Relaxed structures: I4/mmm Dy2O2Te(101) on P63/mmc MoSe2(0001)

3 cells of Dy2O2Te(101) on 8 of MoSe2(0001), with [13-1] along [5-4-10]; the film is strained by +2.1% and −2.0% in the plane and +0.0% along its normal. The learned potential PET-MAD placed the film on the substrate, for up to three pairs of terminations. DFT then relaxed up to 6 Å on each side of the interface, with the rest of the substrate held and the rest of the film rigid, and the same atoms of each slab alone.

The interface (36 Dy, 32 Mo, 36 O, 64 Se and 18 Te atoms), relaxed in r2SCAN+rVV10:
186
Lattice="-1.655 8.5995 0 -8.2749 -2.8665 0 0 0 60.48" pbc="T T F"
Se -6.615 -1.911 6.92
Se -8.27 0.955 6.92
Se -4.96 0.955 6.92
Se -1.65 0.955 6.92
Se -6.615 3.822 6.92
Se -3.305 3.822 6.92
Se -4.96 6.688 6.92
Se -1.65 6.688 6.92
Mo -8.272 -0.956 8.574
Mo -4.962 -0.956 8.574
Mo -6.617 1.91 8.574
Mo -3.307 1.91 8.574
Mo -8.272 4.777 8.574
Mo -4.962 4.777 8.574
Mo -1.652 4.777 8.574
Mo -3.307 7.643 8.574
Se -6.617 -1.912 10.223
Se -8.273 0.954 10.223
Se -4.963 0.954 10.223
Se -1.653 0.954 10.223
Se -6.617 3.821 10.223
Se -3.308 3.821 10.223
Se -4.963 6.687 10.223
Se -1.653 6.687 10.223
Se -8.275 -0.956 13.508
Se -4.965 -0.956 13.508
Se -6.62 1.911 13.508
Se -3.31 1.911 13.508
Se -8.275 4.777 13.508
Se -4.965 4.777 13.508
Se -1.655 4.778 13.508
Se -3.31 7.644 13.508
Mo -6.62 -1.911 15.167
Mo -8.275 0.956 15.167
Mo -4.965 0.956 15.167
Mo -1.655 0.956 15.167
Mo -6.62 3.822 15.167
Mo -3.31 3.822 15.167
Mo -4.965 6.689 15.167
Mo -1.655 6.689 15.167
Se -8.275 -0.956 16.827
Se -4.965 -0.956 16.827
Se -6.62 1.911 16.827
Se -3.31 1.911 16.827
Se -8.275 4.777 16.827
Se -4.965 4.777 16.827
Se -1.655 4.778 16.827
Se -3.31 7.644 16.827
Se -6.62 -1.911 20.071
Se -8.275 0.956 20.071
Se -4.965 0.956 20.071
Se -1.655 0.956 20.071
Se -6.62 3.822 20.071
Se -3.31 3.822 20.071
Se -4.965 6.689 20.071
Se -1.655 6.689 20.071
Mo -8.275 -0.956 21.73
Mo -4.965 -0.956 21.73
Mo -6.62 1.911 21.73
Mo -3.31 1.911 21.73
Mo -8.275 4.777 21.73
Mo -4.965 4.777 21.73
Mo -1.655 4.778 21.73
Mo -3.31 7.644 21.73
Se -6.62 -1.911 23.39
Se -8.275 0.956 23.39
Se -4.965 0.956 23.39
Se -1.655 0.956 23.39
Se -6.62 3.822 23.39
Se -3.31 3.822 23.39
Se -4.965 6.689 23.39
Se -1.655 6.689 23.39
Se -8.257 -0.977 26.642
Se -4.96 -0.98 26.638
Se -3.293 1.902 26.629
Se -8.266 4.755 26.646
Se -4.963 4.756 26.642
Se -6.601 1.896 26.652
Se -1.644 4.761 26.662
Se -3.3 7.636 26.65
Mo -6.612 -1.944 28.306
Mo -8.249 0.922 28.303
Mo -4.926 0.936 28.291
Mo -1.653 0.963 28.302
Mo -6.617 3.816 28.315
Mo -3.317 3.795 28.304
Mo -4.965 6.667 28.291
Mo -1.639 6.684 28.311
Se -6.579 1.879 29.94
Se -1.647 4.749 29.932
Se -3.32 7.648 29.939
Se -8.253 -0.98 29.97
Se -4.962 -0.975 29.954
Se -3.3 1.901 29.971
Se -8.266 4.759 29.983
Se -4.96 4.767 29.967
Dy -4.685 7.257 32.839
Dy -6.341 0.568 32.851
Dy -1.386 5.326 32.919
O -4.184 0.48 32.966
O -7.514 2.381 33.003
O -2.526 7.146 33.005
Te -0.913 2.326 33.95
Te -4.218 4.233 33.934
Te -7.528 6.153 33.91
O -2.713 -0.786 34.879
O -6.014 1.127 34.886
O -9.316 3.058 34.941
Dy -3.823 1.101 35.086
Dy -7.127 3.017 35.106
Dy -2.174 7.798 35.105
Dy -6.825 -0.276 36.423
Dy -1.863 4.502 36.434
Dy -5.175 6.415 36.421
O -4.617 -0.27 36.732
O -7.923 1.634 36.739
O -2.973 6.418 36.738
Te -1.477 1.356 37.662
Te -4.788 3.267 37.669
Te -8.095 5.183 37.669
O -6.592 0.133 38.586
O -1.627 4.911 38.586
O -4.937 6.822 38.586
Dy -4.401 0.105 38.927
Dy -7.711 2.016 38.927
Dy -2.746 6.794 38.927
Dy -7.413 -1.29 40.113
Dy -2.449 3.487 40.113
Dy -5.759 5.398 40.113
O -5.223 -1.318 40.453
O -8.533 0.592 40.453
O -3.568 5.37 40.453
Te -2.065 0.317 41.38
Te -5.375 2.228 41.38
Te -8.685 4.139 41.38
O -7.191 -0.903 42.303
O -2.226 3.875 42.303
O -5.536 5.786 42.303
Dy -4.999 -0.931 42.644
Dy -8.309 0.98 42.644
Dy -3.345 5.758 42.644
Dy -8.012 -2.327 43.83
Dy -3.047 2.451 43.83
Dy -6.357 4.362 43.83
O -0.857 2.423 44.17
O -4.167 4.334 44.17
O -7.476 6.245 44.17
Te -2.663 -0.72 45.097
Te -5.973 1.191 45.097
Te -9.283 3.102 45.097
O -7.789 -1.939 46.02
O -2.824 2.838 46.02
O -6.134 4.75 46.02
Dy -0.633 2.811 46.361
Dy -3.943 4.722 46.361
Dy -7.253 6.633 46.361
Dy -3.645 1.415 47.547
Dy -6.955 3.326 47.547
Dy -1.99 8.103 47.547
O -1.455 1.387 47.887
O -4.765 3.298 47.887
O -8.075 5.209 47.887
Te -6.571 0.155 48.814
Te -1.607 4.933 48.814
Te -4.916 6.844 48.814
O -3.425 1.797 49.741
O -6.735 3.708 49.741
O -1.77 8.485 49.741
Dy -1.208 1.814 50.03
Dy -4.518 3.725 50.03
Dy -7.828 5.636 50.03
Dy -4.231 0.402 51.349
Dy -7.541 2.313 51.349
Dy -2.576 7.09 51.349
O -2.037 0.378 51.56
O -5.347 2.289 51.56
O -8.657 4.2 51.56
Te -7.121 -0.779 52.53
Te -2.156 3.999 52.53
Te -5.466 5.91 52.53
Dy -1.673 1.011 53.529
O -3.827 1.102 53.547
Dy -4.982 2.922 53.529
O -7.137 3.013 53.547
Dy -8.293 4.833 53.529
O -2.172 7.79 53.547

The strained slab of I4/mmm Dy2O2Te(101) alone (36 Dy, 36 O and 18 Te atoms), relaxed in r2SCAN+rVV10:
90
Lattice="-1.655 8.5995 0 -8.2749 -2.8665 0 0 0 34.56" pbc="T T F"
O -4.226 0.411 6.992
Dy -6.386 0.492 7.001
O -7.536 2.322 6.992
Dy -1.421 5.27 7.001
O -2.571 7.099 6.992
Dy -4.731 7.181 7.001
Te -0.926 2.304 7.973
Te -4.236 4.215 7.973
Te -7.546 6.126 7.972
O -2.708 -0.782 8.956
O -6.018 1.129 8.956
O -9.328 3.04 8.956
Dy -3.823 1.109 9.142
Dy -7.133 3.02 9.142
Dy -2.168 7.797 9.142
Dy -6.841 -0.296 10.485
Dy -1.876 4.482 10.485
Dy -5.186 6.393 10.485
O -4.625 -0.279 10.774
O -7.935 1.632 10.774
O -2.97 6.409 10.774
Te -1.48 1.352 11.689
Te -4.79 3.263 11.69
Te -8.1 5.174 11.689
O -6.595 0.131 12.63
O -1.63 4.908 12.63
O -4.94 6.819 12.63
Dy -4.404 0.103 12.971
Dy -7.714 2.014 12.971
Dy -2.749 6.792 12.971
Dy -7.416 -1.293 14.157
Dy -2.451 3.485 14.157
Dy -5.761 5.396 14.157
O -5.226 -1.321 14.498
O -8.536 0.59 14.498
O -3.571 5.368 14.498
Te -2.067 0.314 15.424
Te -5.377 2.225 15.424
Te -8.687 4.136 15.424
O -7.193 -0.905 16.347
O -2.228 3.872 16.347
O -5.538 5.783 16.347
Dy -5.002 -0.933 16.688
Dy -8.312 0.978 16.688
Dy -3.347 5.755 16.688
Dy -8.014 -2.329 17.874
Dy -3.049 2.449 17.874
Dy -6.359 4.36 17.874
O -0.859 2.421 18.215
O -4.169 4.332 18.215
O -7.479 6.243 18.215
Te -2.666 -0.722 19.141
Te -5.976 1.189 19.141
Te -9.286 3.1 19.141
O -7.791 -1.941 20.064
O -2.826 2.836 20.064
O -6.136 4.747 20.064
Dy -0.635 2.808 20.405
Dy -3.945 4.719 20.405
Dy -7.255 6.63 20.405
Dy -3.647 1.413 21.591
Dy -6.957 3.324 21.591
Dy -1.992 8.101 21.591
O -1.457 1.384 21.932
O -4.767 3.295 21.932
O -8.077 5.206 21.932
Te -6.574 0.153 22.858
Te -1.609 4.93 22.858
Te -4.919 6.841 22.858
O -3.427 1.794 23.786
O -6.737 3.705 23.786
O -1.772 8.483 23.786
Dy -1.211 1.812 24.075
Dy -4.521 3.723 24.075
Dy -7.83 5.634 24.075
Dy -4.233 0.4 25.394
Dy -7.543 2.311 25.394
Dy -2.578 7.088 25.394
O -2.039 0.376 25.604
O -5.349 2.287 25.604
O -8.659 4.198 25.604
Te -7.123 -0.781 26.575
Te -2.158 3.996 26.575
Te -5.468 5.907 26.575
Dy -1.675 1.008 27.574
O -3.829 1.099 27.591
Dy -4.985 2.919 27.574
O -7.139 3.01 27.591
Dy -8.295 4.83 27.574
O -2.174 7.788 27.591
